Relaxed structures from a DFT study of the C11b MoSi2(110) / 7.1 Cl atoms per nm² / C11b MoSi2(110) junction

They can include metastable forms and reference structures, such as a clean host or a free molecule. Learned potentials proposed many of the starting structures, and made any amorphous part.

The stack (Cl5Mo40Si80), relaxed in r2SCAN under constraints:
125
Lattice="9.0347 0 0 4.4961 7.8366 0 0 0 38" pbc="T T F"
Si 1.114 0.645 6.5
Si 5.632 0.645 6.5
Mo 3.383 1.959 6.5
Mo 7.9 1.959 6.5
Si 5.651 3.273 6.5
Si 10.168 3.273 6.5
Si 3.362 4.564 6.5
Si 7.88 4.564 6.5
Mo 5.631 5.877 6.5
Mo 10.148 5.877 6.5
Si 7.899 7.191 6.5
Si 12.417 7.191 6.5
Mo 0 0 8.764
Mo 4.517 0 8.764
Si 2.268 1.314 8.764
Si 6.786 1.314 8.764
Si 4.497 2.604 8.764
Si 9.014 2.604 8.764
Mo 2.248 3.918 8.764
Mo 6.765 3.918 8.764
Si 4.516 5.232 8.764
Si 9.034 5.232 8.764
Si 6.745 6.523 8.764
Si 11.262 6.523 8.764
Si 1.119 0.647 11.026
Si 5.636 0.648 11.027
Mo 3.384 1.957 11.026
Mo 7.9 1.958 11.026
Si 5.647 3.27 11.024
Si 10.165 3.271 11.022
Si 3.366 4.567 11.023
Si 7.883 4.567 11.026
Mo 5.631 5.878 11.026
Mo 10.147 5.88 11.025
Si 7.896 7.189 11.028
Si 12.411 7.189 11.025
Mo 4.519 0.001 13.287
Si 2.276 1.317 13.311
Si 6.784 1.313 13.314
Si 4.496 2.605 13.312
Si 9.006 2.599 13.297
Mo 2.25 3.922 13.267
Mo 6.764 3.916 13.277
Si 4.521 5.233 13.304
Si 9.04 5.235 13.307
Si 6.744 6.522 13.314
Si 11.262 6.523 13.315
Mo 13.528 7.834 13.279
Si 1.103 0.622 15.51
Si 5.612 0.643 15.545
Mo 3.357 1.974 15.518
Mo 7.913 1.966 15.52
Si 5.662 3.268 15.536
Si 10.163 3.282 15.473
Si 3.369 4.564 15.506
Si 7.871 4.556 15.501
Mo 5.641 5.874 15.518
Mo 10.158 5.859 15.526
Si 7.92 7.215 15.538
Si 12.434 7.201 15.54
Cl 2.569 2.286 18.028
Cl 8.197 2.091 18.051
Cl 10.132 5.616 18.056
Cl 5.846 5.823 18.054
Cl 5.181 0.963 18.587
Si 6.081 0.486 20.531
Mo 3.658 1.9 20.493
Si 1.384 0.559 20.579
Mo 8.203 1.908 20.621
Si 5.975 3.245 20.627
Si 10.464 3.193 20.629
Si 3.649 4.487 20.569
Si 8.159 4.483 20.601
Mo 5.924 5.804 20.616
Mo 10.443 5.758 20.604
Si 8.143 7.056 20.627
Si 12.753 7.102 20.558
Si 2.582 1.248 22.762
Si 7.091 1.258 22.817
Si 4.786 2.533 22.777
Si 9.313 2.533 22.823
Mo 2.551 3.845 22.834
Mo 7.062 3.853 22.85
Si 4.809 5.161 22.806
Si 9.334 5.161 22.801
Si 7.036 6.454 22.822
Si 11.564 6.452 22.789
Mo 4.794 7.768 22.828
Mo 9.316 7.78 22.788
Si 1.421 0.582 25.08
Si 5.93 0.577 25.078
Mo 3.684 1.889 25.077
Mo 8.199 1.89 25.084
Si 5.942 3.202 25.084
Si 10.467 3.203 25.083
Si 3.665 4.498 25.082
Si 8.185 4.5 25.092
Mo 5.931 5.813 25.082
Mo 10.447 5.814 25.079
Si 8.201 7.127 25.072
Si 12.711 7.122 25.083
Si 2.568 1.248 27.342
Si 7.086 1.248 27.342
Si 4.797 2.538 27.342
Si 9.314 2.538 27.342
Mo 2.548 3.852 27.342
Mo 7.065 3.852 27.342
Si 4.816 5.166 27.342
Si 9.334 5.166 27.342
Si 7.045 6.456 27.342
Si 11.562 6.456 27.342
Mo 4.796 7.77 27.342
Mo 9.313 7.77 27.342
Si 1.414 0.579 29.606
Si 5.931 0.579 29.606
Mo 3.683 1.893 29.606
Mo 8.2 1.893 29.606
Si 5.951 3.207 29.606
Si 10.468 3.207 29.606
Si 3.662 4.497 29.606
Si 8.18 4.497 29.606
Mo 5.931 5.811 29.606
Mo 10.448 5.811 29.606
Si 8.199 7.125 29.606
Si 12.716 7.125 29.606

The stack (Cl5Mo40Si80), relaxed in r2SCAN under constraints:
125
Lattice="9.0347 0 0 4.4961 7.8366 0 0 0 38" pbc="T T F"
Si 1.114 0.645 6.5
Si 5.632 0.645 6.5
Mo 3.383 1.959 6.5
Mo 7.9 1.959 6.5
Si 5.651 3.273 6.5
Si 10.168 3.273 6.5
Si 3.362 4.564 6.5
Si 7.88 4.564 6.5
Mo 5.631 5.877 6.5
Mo 10.148 5.877 6.5
Si 7.899 7.191 6.5
Si 12.417 7.191 6.5
Mo 0 0 8.764
Mo 4.517 0 8.764
Si 2.268 1.314 8.764
Si 6.786 1.314 8.764
Si 4.497 2.604 8.764
Si 9.014 2.604 8.764
Mo 2.248 3.918 8.764
Mo 6.765 3.918 8.764
Si 4.516 5.232 8.764
Si 9.034 5.232 8.764
Si 6.745 6.523 8.764
Si 11.262 6.523 8.764
Si 1.114 0.645 11.043
Si 5.638 0.648 11.028
Mo 3.382 1.959 11.02
Mo 7.9 1.958 11.018
Si 5.646 3.27 11.024
Si 10.165 3.27 11.025
Si 3.368 4.568 11.028
Si 7.885 4.567 11.023
Mo 5.63 5.878 11.018
Mo 10.151 5.879 11.023
Si 7.895 7.19 11.025
Si 12.412 7.188 11.032
Mo 0.002 0.001 13.286
Mo 4.521 0.004 13.271
Si 2.27 1.315 13.313
Si 6.792 1.31 13.317
Si 4.496 2.604 13.302
Si 9.008 2.602 13.303
Mo 2.253 3.92 13.271
Mo 6.762 3.917 13.256
Si 4.516 5.239 13.317
Si 9.04 5.236 13.3
Si 6.74 6.519 13.303
Si 11.27 6.527 13.335
Si 1.089 0.631 15.523
Si 5.641 0.612 15.528
Mo 3.384 1.96 15.52
Mo 7.899 1.991 15.516
Si 5.652 3.273 15.498
Si 10.184 3.269 15.491
Si 3.338 4.588 15.528
Si 7.872 4.559 15.478
Mo 5.658 5.861 15.516
Mo 10.107 5.854 15.509
Si 7.904 7.207 15.491
Si 12.433 7.201 15.74
Cl 3.336 1.932 18.047
Cl 8.028 2.32 18.047
Cl 9.49 5.497 18.047
Cl 6.006 5.809 18.047
Cl 12.14 7.031 18.046
Si 12.433 7.201 20.355
Si 1.089 0.631 20.57
Si 5.641 0.613 20.565
Mo 3.384 1.96 20.573
Mo 7.899 1.991 20.577
Si 5.652 3.274 20.596
Si 10.185 3.27 20.603
Si 3.338 4.588 20.565
Si 7.873 4.56 20.616
Mo 5.658 5.861 20.577
Mo 10.107 5.854 20.584
Si 7.904 7.207 20.603
Mo 0.002 0.001 22.808
Mo 4.521 0.004 22.822
Si 2.271 1.315 22.781
Si 6.792 1.31 22.777
Si 4.496 2.604 22.792
Si 9.009 2.602 22.79
Mo 2.254 3.92 22.822
Mo 6.763 3.917 22.838
Si 4.516 5.24 22.777
Si 9.04 5.236 22.793
Si 6.74 6.519 22.79
Si 11.27 6.528 22.758
Si 1.114 0.646 25.051
Si 5.639 0.648 25.066
Mo 3.382 1.959 25.074
Mo 7.901 1.959 25.075
Si 5.646 3.27 25.07
Si 10.165 3.27 25.069
Si 3.368 4.569 25.066
Si 7.885 4.567 25.07
Mo 5.63 5.879 25.075
Mo 10.151 5.879 25.071
Si 7.895 7.19 25.069
Si 12.412 7.189 25.062
Mo 0 0 27.33
Mo 4.518 0 27.33
Si 2.269 1.314 27.33
Si 6.786 1.314 27.33
Si 4.497 2.605 27.33
Si 9.015 2.605 27.33
Mo 2.248 3.919 27.33
Mo 6.766 3.919 27.33
Si 4.517 5.232 27.33
Si 9.034 5.232 27.33
Si 6.745 6.523 27.33
Si 11.263 6.523 27.33
Si 1.115 0.646 29.594
Si 5.632 0.646 29.594
Mo 3.383 1.959 29.594
Mo 7.9 1.959 29.594
Si 5.651 3.273 29.594
Si 10.169 3.273 29.594
Si 3.363 4.564 29.594
Si 7.88 4.564 29.594
Mo 5.631 5.878 29.594
Mo 10.148 5.878 29.594
Si 7.899 7.192 29.594
Si 12.417 7.192 29.594

The stack (Cl5Mo40Si80), relaxed in r2SCAN under constraints:
125
Lattice="9.0347 0 0 4.4961 7.8366 0 0 0 38" pbc="T T F"
Si 1.114 0.645 6.5
Si 5.632 0.645 6.5
Mo 3.383 1.959 6.5
Mo 7.9 1.959 6.5
Si 5.651 3.273 6.5
Si 10.168 3.273 6.5
Si 3.362 4.564 6.5
Si 7.88 4.564 6.5
Mo 5.631 5.877 6.5
Mo 10.148 5.877 6.5
Si 7.899 7.191 6.5
Si 12.417 7.191 6.5
Mo 0 0 8.764
Mo 4.517 0 8.764
Si 2.268 1.314 8.764
Si 6.786 1.314 8.764
Si 4.497 2.604 8.764
Si 9.014 2.604 8.764
Mo 2.248 3.918 8.764
Mo 6.765 3.918 8.764
Si 4.516 5.232 8.764
Si 9.034 5.232 8.764
Si 6.745 6.523 8.764
Si 11.262 6.523 8.764
Si 1.119 0.648 11.023
Si 5.637 0.648 11.025
Mo 3.384 1.96 11.026
Mo 7.899 1.96 11.024
Si 5.647 3.271 11.027
Si 10.165 3.271 11.025
Si 3.368 4.567 11.025
Si 7.883 4.565 11.029
Mo 5.631 5.876 11.024
Mo 10.148 5.877 11.025
Si 7.896 7.189 11.025
Si 12.411 7.188 11.024
Mo 4.52 0.003 13.277
Si 2.274 1.317 13.307
Si 6.785 1.315 13.315
Si 4.5 2.606 13.312
Si 9.009 2.602 13.305
Mo 2.252 3.92 13.277
Mo 6.765 3.918 13.284
Si 4.517 5.231 13.315
Si 9.037 5.234 13.309
Si 6.74 6.52 13.305
Si 11.26 6.522 13.309
Mo 13.526 7.834 13.266
Si 1.095 0.634 15.492
Si 5.604 0.661 15.539
Mo 3.346 1.938 15.52
Mo 7.916 1.959 15.521
Si 10.18 3.296 15.501
Si 3.362 4.532 15.539
Si 7.868 4.557 15.52
Mo 5.639 5.892 15.521
Mo 10.157 5.883 15.523
Si 7.925 7.19 15.501
Si 12.433 7.201 15.512
Si 5.663 3.28 15.569
Cl 2.597 1.504 18.003
Cl 8.216 1.994 18.049
Cl 5.819 6.134 18.049
Cl 10.291 5.96 18.052
Cl 5.152 2.984 18.436
Mo 3.636 2.106 20.476
Si 5.976 3.461 20.455
Si 1.352 0.783 20.619
Si 5.891 0.763 20.612
Mo 8.165 2.087 20.608
Si 10.43 3.44 20.587
Si 3.593 4.73 20.612
Si 8.128 4.708 20.561
Mo 5.874 6.044 20.608
Mo 10.397 6.022 20.613
Si 8.175 7.335 20.587
Si 12.667 7.336 20.598
Mo 0.256 0.148 22.843
Mo 4.767 0.158 22.826
Si 2.528 1.464 22.793
Si 7.045 1.47 22.808
Si 4.756 2.755 22.757
Si 9.271 2.751 22.803
Mo 2.51 4.056 22.826
Mo 7.028 4.07 22.823
Si 4.781 5.379 22.808
Si 9.288 5.379 22.798
Si 7 6.672 22.803
Si 11.519 6.671 22.811
Si 1.377 0.797 25.08
Si 5.891 0.797 25.081
Mo 3.64 2.108 25.073
Mo 8.155 2.107 25.085
Si 5.901 3.418 25.074
Si 10.42 3.419 25.084
Si 3.623 4.713 25.081
Si 8.136 4.712 25.07
Mo 5.886 6.025 25.085
Mo 10.403 6.025 25.081
Si 8.151 7.337 25.084
Si 12.668 7.337 25.087
Mo 0.256 0.148 27.342
Mo 4.773 0.148 27.342
Si 2.524 1.462 27.342
Si 7.042 1.462 27.342
Si 4.753 2.753 27.342
Si 9.27 2.753 27.342
Mo 2.504 4.066 27.342
Mo 7.021 4.066 27.342
Si 4.772 5.38 27.342
Si 9.29 5.38 27.342
Si 7.001 6.671 27.342
Si 11.518 6.671 27.342
Si 1.37 0.794 29.606
Si 5.888 0.794 29.606
Mo 3.639 2.107 29.606
Mo 8.156 2.107 29.606
Si 5.907 3.421 29.606
Si 10.424 3.421 29.606
Si 3.618 4.712 29.606
Si 8.136 4.712 29.606
Mo 5.887 6.026 29.606
Mo 10.404 6.026 29.606
Si 8.155 7.339 29.606
Si 12.672 7.339 29.606

The stack (Cl5Mo40Si80), relaxed in r2SCAN under constraints:
125
Lattice="9.0347 0 0 4.4961 7.8366 0 0 0 38" pbc="T T F"
Si 1.114 0.645 6.5
Si 5.632 0.645 6.5
Mo 3.383 1.959 6.5
Mo 7.9 1.959 6.5
Si 5.651 3.273 6.5
Si 10.168 3.273 6.5
Si 3.362 4.564 6.5
Si 7.88 4.564 6.5
Mo 5.631 5.877 6.5
Mo 10.148 5.877 6.5
Si 7.899 7.191 6.5
Si 12.417 7.191 6.5
Mo 0 0 8.764
Mo 4.517 0 8.764
Si 2.268 1.314 8.764
Si 6.786 1.314 8.764
Si 4.497 2.604 8.764
Si 9.014 2.604 8.764
Mo 2.248 3.918 8.764
Mo 6.765 3.918 8.764
Si 4.516 5.232 8.764
Si 9.034 5.232 8.764
Si 6.745 6.523 8.764
Si 11.262 6.523 8.764
Si 1.116 0.647 11.026
Si 5.636 0.649 11.027
Mo 3.384 1.958 11.024
Mo 7.898 1.962 11.028
Si 5.648 3.272 11.03
Si 10.163 3.271 11.026
Si 3.367 4.564 11.022
Si 7.881 4.566 11.032
Mo 5.632 5.876 11.022
Mo 10.148 5.877 11.025
Si 7.898 7.188 11.023
Si 12.413 7.191 11.026
Si 2.284 1.319 13.294
Si 6.784 1.316 13.315
Si 4.506 2.608 13.32
Si 9.008 2.606 13.315
Mo 2.25 3.915 13.27
Mo 6.76 3.925 13.298
Si 4.508 5.233 13.295
Si 9.032 5.231 13.31
Si 6.748 6.531 13.299
Si 11.256 6.517 13.308
Mo 4.494 7.834 13.278
Mo 9.019 7.836 13.276
Si 5.623 0.639 15.524
Si 1.136 0.65 15.475
Mo 3.381 1.947 15.508
Mo 7.922 1.956 15.516
Si 10.195 3.29 15.504
Si 3.37 4.535 15.533
Mo 5.599 5.932 15.545
Mo 10.159 5.869 15.508
Si 7.927 7.171 15.538
Si 12.405 7.196 15.519
Si 5.683 3.296 15.595
Si 7.86 4.568 15.557
Cl 3.046 1.527 18.012
Cl 8.693 1.692 18.002
Cl 10.681 5.861 18.037
Si 5.455 6.291 17.957
Cl 7.238 4.57 18.582
Cl 5.875 1.935 19.288
Mo 5.848 5.915 20.375
Mo 8.19 1.783 20.549
Mo 3.569 1.88 20.517
Si 3.637 4.448 20.464
Si 12.68 7.041 20.536
Si 8.173 7.085 20.526
Si 1.38 0.567 20.572
Si 10.455 3.136 20.596
Si 8.232 4.389 20.593
Mo 10.387 5.726 20.594
Si 5.995 0.294 20.671
Si 2.534 1.227 22.746
Si 7.018 1.263 22.742
Si 9.274 2.502 22.748
Si 4.761 2.551 22.662
Si 4.791 5.114 22.658
Si 6.994 6.439 22.733
Mo 2.499 3.829 22.792
Mo 7.044 3.849 22.783
Si 9.282 5.141 22.797
Si 11.535 6.408 22.772
Mo 4.742 7.738 22.777
Mo 9.263 7.743 22.78
Si 1.369 0.558 25.014
Si 5.888 0.564 25.018
Mo 3.641 1.871 25.021
Mo 8.151 1.87 25.032
Si 5.893 3.186 25.007
Si 10.418 3.184 25.023
Si 3.629 4.481 25.006
Si 8.124 4.471 24.996
Mo 5.882 5.791 25.03
Mo 10.402 5.796 25.041
Si 8.142 7.098 25.032
Si 12.67 7.101 25.019
Si 2.52 1.227 27.282
Si 7.037 1.227 27.282
Si 4.748 2.517 27.282
Si 9.266 2.517 27.282
Mo 2.499 3.831 27.282
Mo 7.017 3.831 27.282
Si 4.768 5.145 27.282
Si 9.285 5.145 27.282
Si 6.996 6.436 27.282
Si 11.514 6.436 27.282
Mo 4.747 7.75 27.282
Mo 9.265 7.75 27.282
Si 1.366 0.558 29.546
Si 5.883 0.558 29.546
Mo 3.634 1.872 29.546
Mo 8.151 1.872 29.546
Si 5.903 3.186 29.546
Si 10.42 3.186 29.546
Si 3.614 4.477 29.546
Si 8.131 4.477 29.546
Mo 5.882 5.79 29.546
Mo 10.399 5.79 29.546
Si 8.151 7.104 29.546
Si 12.668 7.104 29.546

The stack (Cl5Mo41Si82), relaxed in r2SCAN under constraints:
128
Lattice="9.0347 0 0 4.4961 7.8366 0 0 0 38" pbc="T T F"
Si 1.114 0.645 6.5
Si 5.632 0.645 6.5
Mo 3.383 1.959 6.5
Mo 7.9 1.959 6.5
Si 5.651 3.273 6.5
Si 10.168 3.273 6.5
Si 3.362 4.564 6.5
Si 7.88 4.564 6.5
Mo 5.631 5.877 6.5
Mo 10.148 5.877 6.5
Si 7.899 7.191 6.5
Si 12.417 7.191 6.5
Mo 0 0 8.764
Mo 4.517 0 8.764
Si 2.268 1.314 8.764
Si 6.786 1.314 8.764
Si 4.497 2.604 8.764
Si 9.014 2.604 8.764
Mo 2.248 3.918 8.764
Mo 6.765 3.918 8.764
Si 4.516 5.232 8.764
Si 9.034 5.232 8.764
Si 6.745 6.523 8.764
Si 11.262 6.523 8.764
Si 1.119 0.648 11.02
Si 5.634 0.647 11.026
Mo 3.384 1.961 11.024
Mo 7.901 1.963 11.02
Si 5.649 3.271 11.028
Si 10.167 3.273 11.031
Si 3.368 4.564 11.033
Si 7.887 4.565 11.027
Mo 5.636 5.873 11.022
Mo 10.152 5.875 11.022
Si 7.898 7.187 11.025
Si 12.419 7.189 11.017
Mo 0.008 0.003 13.253
Si 2.275 1.313 13.29
Si 6.805 1.318 13.29
Si 4.502 2.606 13.314
Si 9.027 2.607 13.322
Mo 2.25 3.921 13.299
Mo 6.772 3.914 13.279
Si 4.524 5.234 13.318
Si 9.031 5.23 13.313
Si 6.743 6.516 13.314
Si 11.269 6.526 13.273
Mo 9.014 7.828 13.279
Si 1.126 0.679 15.479
Si 5.656 0.663 15.46
Mo 3.408 1.946 15.495
Mo 7.909 1.916 15.507
Si 5.68 3.313 15.528
Mo 5.615 5.901 15.516
Mo 10.147 5.924 15.534
Si 12.402 7.178 15.473
Si 10.2 3.307 15.607
Si 3.35 4.549 15.565
Si 7.852 4.539 15.563
Si 7.893 7.183 15.555
Si 9.608 6.199 17.923
Cl 3.889 1.856 18.005
Cl 5.219 6.566 18.04
Cl 7.8 1.446 18.064
Cl 8.267 4.698 18.765
Cl 3.005 4.555 18.863
Mo 11.742 6.942 18.985
Si 4.91 0.27 19.166
Si 10.419 6.216 21.107
Si 8.074 7.467 21.098
Si 5.895 3.557 21.219
Mo 3.649 4.883 21.213
Si 5.943 6.204 21.243
Si 12.722 7.561 21.178
Mo 5.908 0.996 21.273
Si 3.698 2.294 21.321
Si 8.21 2.303 21.282
Si 10.393 3.549 21.295
Mo 8.185 4.866 21.298
Mo 1.423 1.002 21.352
Si 4.818 0.331 23.417
Si 2.563 4.262 23.446
Mo 11.579 6.854 23.448
Si 0.312 0.337 23.477
Si 2.542 1.625 23.505
Si 7.064 1.636 23.504
Mo 9.32 2.945 23.536
Mo 4.808 2.954 23.526
Si 7.063 4.251 23.471
Si 4.795 5.549 23.46
Si 9.304 5.552 23.456
Mo 7.054 6.849 23.508
Si 3.696 2.296 25.748
Si 10.452 3.599 25.749
Si 5.943 6.213 25.737
Si 10.461 6.217 25.727
Si 8.183 7.508 25.741
Si 12.692 7.505 25.734
Mo 1.43 0.985 25.761
Mo 5.948 0.978 25.756
Si 8.207 2.296 25.758
Si 5.932 3.594 25.751
Mo 3.676 4.91 25.756
Mo 8.199 4.905 25.763
Si 0.318 0.339 28.009
Si 4.835 0.339 28.009
Si 2.546 1.63 28.009
Si 7.064 1.63 28.009
Mo 4.815 2.944 28.009
Mo 9.332 2.944 28.009
Si 2.566 4.258 28.009
Si 7.083 4.258 28.009
Si 4.794 5.548 28.009
Si 9.312 5.548 28.009
Mo 7.063 6.862 28.009
Mo 11.58 6.862 28.009
Mo 1.432 0.985 30.273
Mo 5.949 0.985 30.273
Si 3.7 2.299 30.273
Si 8.218 2.299 30.273
Si 5.929 3.589 30.273
Si 10.446 3.589 30.273
Mo 3.68 4.903 30.273
Mo 8.197 4.903 30.273
Si 5.948 6.217 30.273
Si 10.466 6.217 30.273
Si 8.177 7.507 30.273
Si 12.694 7.507 30.273

The stack (Cl5Mo40Si80), relaxed in r2SCAN under constraints:
125
Lattice="9.0347 0 0 4.4961 7.8366 0 0 0 38" pbc="T T F"
Si 1.114 0.645 6.5
Si 5.632 0.645 6.5
Mo 3.383 1.959 6.5
Mo 7.9 1.959 6.5
Si 5.651 3.273 6.5
Si 10.168 3.273 6.5
Si 3.362 4.564 6.5
Si 7.88 4.564 6.5
Mo 5.631 5.877 6.5
Mo 10.148 5.877 6.5
Si 7.899 7.191 6.5
Si 12.417 7.191 6.5
Mo 0 0 8.764
Mo 4.517 0 8.764
Si 2.268 1.314 8.764
Si 6.786 1.314 8.764
Si 4.497 2.604 8.764
Si 9.014 2.604 8.764
Mo 2.248 3.918 8.764
Mo 6.765 3.918 8.764
Si 4.516 5.232 8.764
Si 9.034 5.232 8.764
Si 6.745 6.523 8.764
Si 11.262 6.523 8.764
Si 1.121 0.648 11.025
Mo 3.38 1.963 11.017
Mo 7.9 1.962 11.016
Si 5.649 3.27 11.027
Si 10.162 3.272 11.024
Si 3.367 4.565 11.026
Si 7.887 4.569 11.035
Mo 5.636 5.877 11.023
Mo 10.149 5.873 11.018
Si 7.894 7.187 11.024
Si 12.414 7.19 11.02
Si 5.631 0.646 11.054
Mo 0.008 0.001 13.259
Mo 4.537 0.012 13.258
Si 2.284 1.301 13.302
Si 6.792 1.318 13.307
Si 4.492 2.602 13.311
Si 9.012 2.606 13.302
Mo 6.773 3.926 13.28
Mo 11.274 3.919 13.268
Si 4.531 5.238 13.295
Si 9.021 5.257 13.339
Si 6.766 6.537 13.348
Si 11.246 6.515 13.29
Si 12.405 7.183 15.43
Si 1.175 0.608 15.485
Si 5.567 0.601 15.496
Mo 7.911 1.931 15.511
Mo 3.385 1.991 15.518
Si 10.161 3.242 15.511
Si 5.697 3.254 15.505
Si 3.349 4.559 15.465
Si 7.85 4.581 15.543
Mo 5.593 5.868 15.521
Mo 10.167 5.861 15.554
Si 7.818 7.252 16.203
Cl 8.106 1.102 17.955
Cl 3.94 2.499 17.956
Cl 4.969 5.715 17.965
Cl 10.427 5.695 18.018
Si 7.367 7.595 18.713
Cl 7.408 3.905 18.952
Si 1.528 0.62 20.378
Mo 3.899 1.773 20.439
Mo 8.382 1.834 20.431
Mo 6.122 5.748 20.378
Si 6.161 0.513 20.468
Si 10.686 3.156 20.466
Si 3.878 4.374 20.49
Mo 10.767 5.717 20.462
Si 8.557 6.849 20.525
Si 12.914 7.055 20.547
Si 6.057 3.131 20.627
Si 2.775 1.14 22.645
Si 9.52 2.492 22.638
Si 9.536 5.052 22.573
Si 7.272 6.34 22.62
Si 7.316 1.164 22.661
Si 4.995 2.423 22.74
Mo 7.249 3.746 22.737
Mo 2.782 3.753 22.712
Si 5.043 5.098 22.666
Si 11.791 6.366 22.707
Mo 5.026 7.698 22.701
Mo 9.538 7.689 22.699
Si 1.644 0.497 24.946
Si 6.178 3.123 24.928
Si 10.685 3.117 24.937
Si 8.415 4.418 24.946
Mo 10.671 5.725 24.949
Si 8.417 7.03 24.931
Si 12.944 7.041 24.943
Si 6.163 0.495 24.957
Mo 3.903 1.801 24.967
Mo 8.43 1.806 24.956
Si 3.893 4.413 24.953
Mo 6.156 5.731 24.956
Si 2.794 1.162 27.209
Si 7.312 1.162 27.209
Si 5.023 2.453 27.209
Si 9.54 2.453 27.209
Mo 2.774 3.767 27.209
Mo 7.291 3.767 27.209
Si 5.043 5.08 27.209
Si 9.56 5.08 27.209
Si 7.271 6.371 27.209
Si 11.788 6.371 27.209
Mo 5.022 7.685 27.209
Mo 9.539 7.685 27.209
Si 1.64 0.494 29.473
Si 6.158 0.494 29.473
Mo 3.909 1.807 29.473
Mo 8.426 1.807 29.473
Si 6.177 3.121 29.473
Si 10.695 3.121 29.473
Si 3.888 4.412 29.473
Si 8.406 4.412 29.473
Mo 6.157 5.726 29.473
Mo 10.674 5.726 29.473
Si 8.425 7.04 29.473
Si 12.943 7.04 29.473

The stack (Cl5Mo40Si80), relaxed in r2SCAN under constraints:
125
Lattice="9.0347 0 0 4.4961 7.8366 0 0 0 38" pbc="T T F"
Si 1.114 0.645 6.5
Si 5.632 0.645 6.5
Mo 3.383 1.959 6.5
Mo 7.9 1.959 6.5
Si 5.651 3.273 6.5
Si 10.168 3.273 6.5
Si 3.362 4.564 6.5
Si 7.88 4.564 6.5
Mo 5.631 5.877 6.5
Mo 10.148 5.877 6.5
Si 7.899 7.191 6.5
Si 12.417 7.191 6.5
Mo 0 0 8.764
Mo 4.517 0 8.764
Si 2.268 1.314 8.764
Si 6.786 1.314 8.764
Si 4.497 2.604 8.764
Si 9.014 2.604 8.764
Mo 2.248 3.918 8.764
Mo 6.765 3.918 8.764
Si 4.516 5.232 8.764
Si 9.034 5.232 8.764
Si 6.745 6.523 8.764
Si 11.262 6.523 8.764
Si 1.116 0.645 11.021
Si 5.633 0.646 11.021
Mo 3.383 1.961 11.02
Mo 7.898 1.962 11.028
Si 5.654 3.275 11.025
Si 10.166 3.27 11.021
Si 3.369 4.567 11.031
Si 7.877 4.561 11.032
Mo 5.633 5.873 11.031
Mo 10.148 5.873 11.029
Si 7.895 7.188 11.025
Si 12.415 7.186 11.024
Mo 4.513 0.007 13.276
Si 2.27 1.307 13.276
Si 6.791 1.313 13.295
Si 4.491 2.606 13.278
Si 9.023 2.604 13.312
Mo 2.254 3.912 13.285
Mo 6.756 3.925 13.319
Si 4.522 5.235 13.345
Si 9.041 5.239 13.283
Si 6.731 6.511 13.331
Si 11.269 6.523 13.305
Mo 4.495 7.829 13.268
Si 5.673 0.616 15.512
Si 1.116 0.656 15.475
Mo 3.392 1.919 15.534
Mo 7.942 1.932 15.482
Si 3.303 4.55 15.543
Si 7.991 4.561 15.469
Mo 10.149 5.893 15.479
Si 7.907 7.177 15.506
Si 12.439 7.185 15.533
Si 5.657 3.106 15.574
Si 10.216 3.281 15.575
Mo 5.643 5.915 15.61
Cl 5.787 4.155 17.504
Si 3.527 1.655 17.961
Cl 8.29 2.175 18.013
Cl 9.949 6.759 17.994
Cl 5.868 7.073 18.069
Cl 11.361 4.122 18.953
Mo 3.467 2.191 20.393
Si 1.152 1.018 20.537
Si 5.703 0.969 20.535
Mo 7.931 2.258 20.489
Si 5.719 3.633 20.458
Si 7.898 4.862 20.475
Mo 10.17 6.221 20.471
Si 12.468 7.528 20.544
Mo 5.676 6.246 20.556
Si 7.924 7.496 20.59
Si 3.525 4.94 20.66
Si 9.095 2.95 22.61
Si 2.306 1.676 22.69
Si 6.842 1.651 22.722
Si 4.563 2.928 22.716
Mo 6.806 4.253 22.747
Si 9.098 5.523 22.665
Si 6.797 6.862 22.746
Si 11.3 6.864 22.716
Mo 4.567 0.339 22.756
Mo 9.078 0.327 22.771
Mo 11.379 4.267 22.77
Si 4.586 5.58 22.804
Si 1.171 0.989 24.989
Si 5.687 0.981 24.996
Mo 3.433 2.289 25.008
Mo 7.952 2.297 25
Si 5.699 3.602 25.002
Si 10.207 3.599 24.993
Si 3.408 4.892 24.978
Si 7.942 4.897 24.979
Mo 5.689 6.212 25.023
Mo 10.195 6.209 25.004
Si 7.951 7.522 24.999
Si 12.461 7.524 25.004
Mo 4.568 0.333 27.26
Mo 9.085 0.333 27.26
Si 2.319 1.647 27.26
Si 6.836 1.647 27.26
Si 4.547 2.938 27.26
Si 9.065 2.938 27.26
Mo 6.816 4.252 27.26
Mo 11.333 4.252 27.26
Si 4.567 5.565 27.26
Si 9.084 5.565 27.26
Si 6.795 6.856 27.26
Si 11.313 6.856 27.26
Si 1.165 0.979 29.524
Si 5.682 0.979 29.524
Mo 3.433 2.292 29.524
Mo 7.95 2.292 29.524
Si 5.702 3.606 29.524
Si 10.219 3.606 29.524
Si 3.413 4.897 29.524
Si 7.93 4.897 29.524
Mo 5.681 6.211 29.524
Mo 10.199 6.211 29.524
Si 7.95 7.525 29.524
Si 12.467 7.525 29.524
